Relaxed structures: P41212 TeO2(100) on I222 Ag2BaSnSe4(001)

3 cells of TeO2(100) on 2 of Ag2BaSnSe4(001), with [001] along [010]; the film is strained by −0.4% and −1.6% in the plane and +0.9% along its normal. The learned potential PET-MAD placed the film on the substrate, for up to three pairs of terminations. DFT then relaxed up to 6 Å on each side of the interface, with the rest of the substrate held and the rest of the film rigid, and the same atoms of each slab alone.

The interface (24 Ag, 12 Ba, 96 O, 48 Se, 12 Sn and 48 Te atoms), relaxed in r2SCAN+rVV10:
240
Lattice="0 7.4785 0 -14.2779 0 0 0 0 57.6" pbc="T T F"
Se -9.142 1.505 6.532
Se -2.003 1.505 6.532
Se -12.293 5.999 6.529
Se -5.154 5.999 6.529
Ag -7.148 0.016 6.681
Ag -0.009 0.016 6.681
Sn -10.715 0.009 7.855
Sn -3.577 0.009 7.855
Ba -7.142 3.743 8.142
Ba -0.003 3.743 8.142
Se -12.136 1.494 9.409
Se -4.997 1.494 9.409
Se -9.286 6.001 9.399
Se -2.147 6.001 9.399
Ag -7.138 0.003 9.605
Ag 0.001 0.003 9.605
Ag -10.707 3.747 10.644
Ag -3.568 3.747 10.644
Se -8.602 2.244 10.739
Se -1.463 2.244 10.739
Se -12.82 5.241 10.738
Se -5.681 5.241 10.738
Ba -10.708 0 12.171
Ba -3.57 0 12.171
Sn -7.139 3.739 12.171
Sn 0 3.739 12.171
Se -12.813 2.261 13.624
Se -5.674 2.261 13.624
Se -8.604 5.218 13.624
Se -1.465 5.218 13.624
Ag -10.708 3.739 13.663
Ag -3.57 3.739 13.663
Ag -7.139 0 14.854
Ag 0 0 14.854
Se -9.244 1.479 14.893
Se -2.105 1.479 14.893
Se -12.173 6 14.893
Se -5.034 6 14.893
Sn -10.708 0 16.346
Sn -3.57 0 16.346
Ba -7.139 3.739 16.346
Ba 0 3.739 16.346
Ag -7.139 0 17.838
Ag 0 0 17.838
Se -12.173 1.479 17.799
Se -5.034 1.479 17.799
Se -9.244 6 17.799
Se -2.105 6 17.799
Ag -10.708 3.739 19.029
Ag -3.57 3.739 19.029
Se -8.604 2.261 19.068
Se -1.465 2.261 19.068
Se -12.813 5.218 19.068
Se -5.674 5.218 19.068
Ba -10.708 0 20.521
Ba -3.57 0 20.521
Sn -7.139 3.739 20.521
Sn 0 3.739 20.521
Se -12.813 2.261 21.974
Se -5.674 2.261 21.974
Ag -10.708 3.739 22.013
Ag -3.57 3.739 22.013
Se -8.604 5.218 21.974
Se -1.465 5.218 21.974
Ag -7.139 0 23.204
Ag 0 0 23.204
Se -9.244 1.479 23.243
Se -2.105 1.479 23.243
Se -12.173 6 23.243
Se -5.034 6 23.243
Sn -10.708 0 24.695
Sn -3.57 0 24.695
Ba -7.139 3.739 24.695
Ba 0 3.739 24.695
Se -5.059 1.484 26.112
Se -12.103 1.569 26.113
Se -2.054 6.04 26.118
Ag -7.18 0.033 26.224
Ag -14.223 0.074 26.188
Se -9.244 6 26.153
Se -5.533 5.096 27.338
Ag -3.393 3.671 27.445
Se -12.868 5.336 27.366
Se -1.316 2.172 27.643
Se -8.554 2.345 27.609
Ag -10.75 3.771 27.632
Ba -3.696 7.42 28.659
Ba -10.717 0.036 28.841
Sn -0.026 3.948 28.945
Sn -6.996 3.817 28.978
Se -12.302 2.804 30.09
Se -1.686 5.317 30.222
Se -8.283 5.638 30.164
Se -5.521 2.232 30.341
Ag -10.396 4.337 30.704
Ag -3.592 3.835 31.056
O -11.309 7.36 31.419
Te -7.522 0.588 32.115
Te -12.779 0.742 32.138
Te -2.811 0.455 32.332
O -5.95 7.123 32.409
O -1.176 7.133 32.683
O -2.404 2.179 32.861
O -9.589 4.426 33.046
O -4.552 4.718 33.062
O -11.969 2.007 33.296
O -7.269 2.012 33.332
O -14.208 4.424 33.393
O -8.657 7.172 33.467
O -12.976 6.938 33.64
O -3.757 7.425 33.908
Te -9.926 5.849 34.134
Te -5.161 6.009 34.181
Te -0.261 5.997 34.303
Te -10.306 2.338 34.437
Te -5.551 2.409 34.445
Te -0.686 2.564 34.444
O -6.536 3.885 35.096
O -1.863 3.873 35.088
O -11.242 3.822 35.174
O -1.394 1.08 35.481
O -10.821 0.925 35.586
O -6.075 0.976 35.553
O -8.607 5.533 35.555
O -3.805 5.597 35.657
O -13.136 5.624 35.754
O -8.918 2.736 36.099
O -13.722 2.846 36.068
O -4.225 2.778 36.094
Te -7.87 4.155 36.704
Te -3.126 4.178 36.714
Te -2.847 0.489 36.83
Te -12.564 4.166 36.798
Te -12.4 0.449 36.882
Te -7.648 0.468 36.875
O -11.201 6.55 37.42
O -6.467 6.551 37.387
O -1.635 6.594 37.379
O -11.838 1.892 37.957
O -7.079 1.892 37.957
O -2.319 1.892 37.957
O -14.201 4.665 38.058
O -9.442 4.665 38.058
O -4.683 4.665 38.058
O -13.559 7.434 38.596
O -8.8 7.434 38.596
O -4.041 7.434 38.596
Te -10.071 6.1 39.093
Te -5.312 6.1 39.093
Te -0.553 6.1 39.093
Te -10.202 2.361 39.327
Te -5.442 2.361 39.327
Te -0.683 2.361 39.327
O -11.456 3.707 39.832
O -6.697 3.707 39.832
O -1.937 3.707 39.832
O -10.827 0.933 40.37
O -6.068 0.933 40.37
O -1.308 0.933 40.37
O -13.199 5.627 40.467
O -8.44 5.627 40.467
O -3.68 5.627 40.467
O -13.836 2.857 41.003
O -9.076 2.857 41.003
O -4.317 2.857 41.003
Te -12.574 4.197 41.505
Te -7.815 4.197 41.505
Te -3.055 4.197 41.505
Te -12.456 0.456 41.736
Te -7.697 0.456 41.736
Te -2.937 0.456 41.736
O -11.178 6.607 42.234
O -6.419 6.607 42.234
O -1.66 6.607 42.234
O -11.838 1.892 42.775
O -7.079 1.892 42.775
O -2.319 1.892 42.775
O -14.201 4.665 42.876
O -9.442 4.665 42.876
O -4.683 4.665 42.876
O -13.559 7.434 43.414
O -8.8 7.434 43.414
O -4.041 7.434 43.414
Te -10.071 6.1 43.911
Te -5.312 6.1 43.911
Te -0.553 6.1 43.911
Te -10.202 2.361 44.145
Te -5.442 2.361 44.145
Te -0.683 2.361 44.145
O -11.456 3.707 44.651
O -6.697 3.707 44.651
O -1.937 3.707 44.651
O -10.827 0.933 45.188
O -6.068 0.933 45.188
O -1.308 0.933 45.188
O -13.199 5.627 45.285
O -8.44 5.627 45.285
O -3.68 5.627 45.285
O -13.835 2.826 45.85
O -9.076 2.826 45.85
O -4.316 2.826 45.85
Te -12.631 4.208 46.39
Te -7.872 4.208 46.39
Te -3.113 4.208 46.39
Te -12.4 0.455 46.536
Te -7.641 0.455 46.536
Te -2.881 0.455 46.536
O -11.232 6.552 47.132
O -6.473 6.552 47.132
O -1.713 6.552 47.132
O -11.744 1.884 47.58
O -6.985 1.884 47.58
O -2.226 1.884 47.58
O -14.116 4.734 47.779
O -9.357 4.734 47.779
O -4.597 4.734 47.779
O -13.627 0.072 48.235
O -8.867 0.072 48.235
O -4.108 0.072 48.235
Te -10.044 6.187 48.827
Te -5.284 6.187 48.827
Te -0.525 6.187 48.827
Te -10.263 2.186 49.045
Te -5.504 2.186 49.045
Te -0.745 2.186 49.045
O -11.656 3.579 49.471
O -6.897 3.579 49.471
O -2.138 3.579 49.471
O -10.854 0.749 50.006
O -6.094 0.749 50.006
O -1.335 0.749 50.006
O -13.254 5.701 50.357
O -8.494 5.701 50.357
O -3.735 5.701 50.357
O -14.113 2.986 50.865
O -9.354 2.986 50.865
O -4.595 2.986 50.865
Te -12.617 4.093 51.048
Te -7.858 4.093 51.048
Te -3.099 4.093 51.048

The strained slab of P41212 TeO2(100) alone (96 O and 48 Te atoms), relaxed in r2SCAN+rVV10:
144
Lattice="0 7.4785 0 -14.2779 0 0 0 0 32" pbc="T T F"
Te -12.412 0.362 6.607
Te -7.652 0.362 6.608
Te -2.893 0.362 6.608
O -10.914 6.757 6.786
O -6.154 6.757 6.786
O -1.395 6.757 6.786
O -11.808 1.965 7.303
O -7.048 1.965 7.303
O -2.289 1.965 7.303
O -14.181 4.512 7.64
O -9.421 4.512 7.639
O -4.662 4.512 7.64
O -13.38 7.317 8.169
O -8.62 7.317 8.169
O -3.861 7.317 8.17
Te -9.999 5.934 8.606
Te -5.24 5.934 8.608
Te -0.481 5.934 8.608
Te -10.244 2.451 8.815
Te -5.485 2.45 8.815
Te -0.726 2.45 8.815
O -11.413 3.804 9.416
O -6.653 3.805 9.416
O -1.894 3.804 9.416
O -10.919 0.999 9.848
O -6.159 0.998 9.848
O -1.4 0.998 9.848
O -13.292 5.621 10.063
O -8.532 5.622 10.062
O -3.773 5.621 10.063
O -13.801 2.814 10.488
O -9.042 2.814 10.488
O -4.282 2.814 10.488
Te -12.642 4.185 11.096
Te -7.883 4.185 11.095
Te -3.123 4.185 11.096
Te -12.41 0.464 11.241
Te -7.651 0.464 11.241
Te -2.892 0.464 11.241
O -11.199 6.57 11.765
O -6.44 6.57 11.765
O -1.681 6.57 11.765
O -11.849 1.887 12.334
O -7.089 1.887 12.334
O -2.33 1.887 12.334
O -14.212 4.66 12.434
O -9.453 4.66 12.434
O -4.693 4.66 12.434
O -13.57 7.429 12.973
O -8.811 7.429 12.973
O -4.051 7.429 12.973
Te -10.082 6.095 13.47
Te -5.323 6.095 13.47
Te -0.563 6.095 13.47
Te -10.212 2.356 13.703
Te -5.453 2.356 13.703
Te -0.694 2.356 13.703
O -11.466 3.702 14.209
O -6.707 3.702 14.209
O -1.948 3.702 14.209
O -10.838 0.928 14.747
O -6.078 0.928 14.747
O -1.319 0.928 14.747
O -13.209 5.622 14.843
O -8.45 5.622 14.843
O -3.691 5.622 14.843
O -13.847 2.852 15.38
O -9.087 2.852 15.38
O -4.328 2.852 15.38
Te -12.584 4.192 15.882
Te -7.825 4.192 15.882
Te -3.066 4.192 15.882
Te -12.467 0.451 16.113
Te -7.707 0.451 16.113
Te -2.948 0.451 16.113
O -11.189 6.602 16.611
O -6.43 6.602 16.611
O -1.67 6.602 16.611
O -11.849 1.887 17.152
O -7.089 1.887 17.152
O -2.33 1.887 17.152
O -14.212 4.66 17.252
O -9.453 4.66 17.252
O -4.693 4.66 17.252
O -13.57 7.429 17.791
O -8.811 7.429 17.791
O -4.051 7.429 17.791
Te -10.082 6.095 18.288
Te -5.323 6.095 18.288
Te -0.563 6.095 18.288
Te -10.212 2.356 18.522
Te -5.453 2.356 18.522
Te -0.694 2.356 18.522
O -11.466 3.702 19.027
O -6.707 3.702 19.027
O -1.948 3.702 19.027
O -10.838 0.928 19.565
O -6.078 0.928 19.565
O -1.319 0.928 19.565
O -13.209 5.622 19.662
O -8.45 5.622 19.662
O -3.691 5.622 19.662
O -13.845 2.821 20.227
O -9.086 2.821 20.227
O -4.327 2.821 20.227
Te -12.642 4.203 20.767
Te -7.883 4.203 20.767
Te -3.123 4.203 20.767
Te -12.41 0.45 20.913
Te -7.651 0.45 20.913
Te -2.892 0.45 20.913
O -11.242 6.547 21.508
O -6.483 6.547 21.508
O -1.724 6.547 21.508
O -11.755 1.879 21.956
O -6.996 1.879 21.956
O -2.236 1.879 21.956
O -14.127 4.729 22.155
O -9.367 4.729 22.155
O -4.608 4.729 22.155
O -13.637 0.067 22.611
O -8.878 0.067 22.611
O -4.119 0.067 22.611
Te -10.054 6.182 23.204
Te -5.295 6.182 23.204
Te -0.536 6.182 23.204
Te -10.274 2.181 23.422
Te -5.515 2.181 23.422
Te -0.755 2.181 23.422
O -11.667 3.574 23.848
O -6.908 3.574 23.848
O -2.148 3.574 23.848
O -10.864 0.744 24.383
O -6.105 0.744 24.383
O -1.346 0.744 24.383
O -13.264 5.696 24.733
O -8.505 5.696 24.733
O -3.745 5.696 24.733
O -14.124 2.981 25.242
O -9.365 2.981 25.242
O -4.606 2.981 25.242
Te -12.628 4.088 25.425
Te -7.869 4.088 25.425
Te -3.109 4.088 25.425
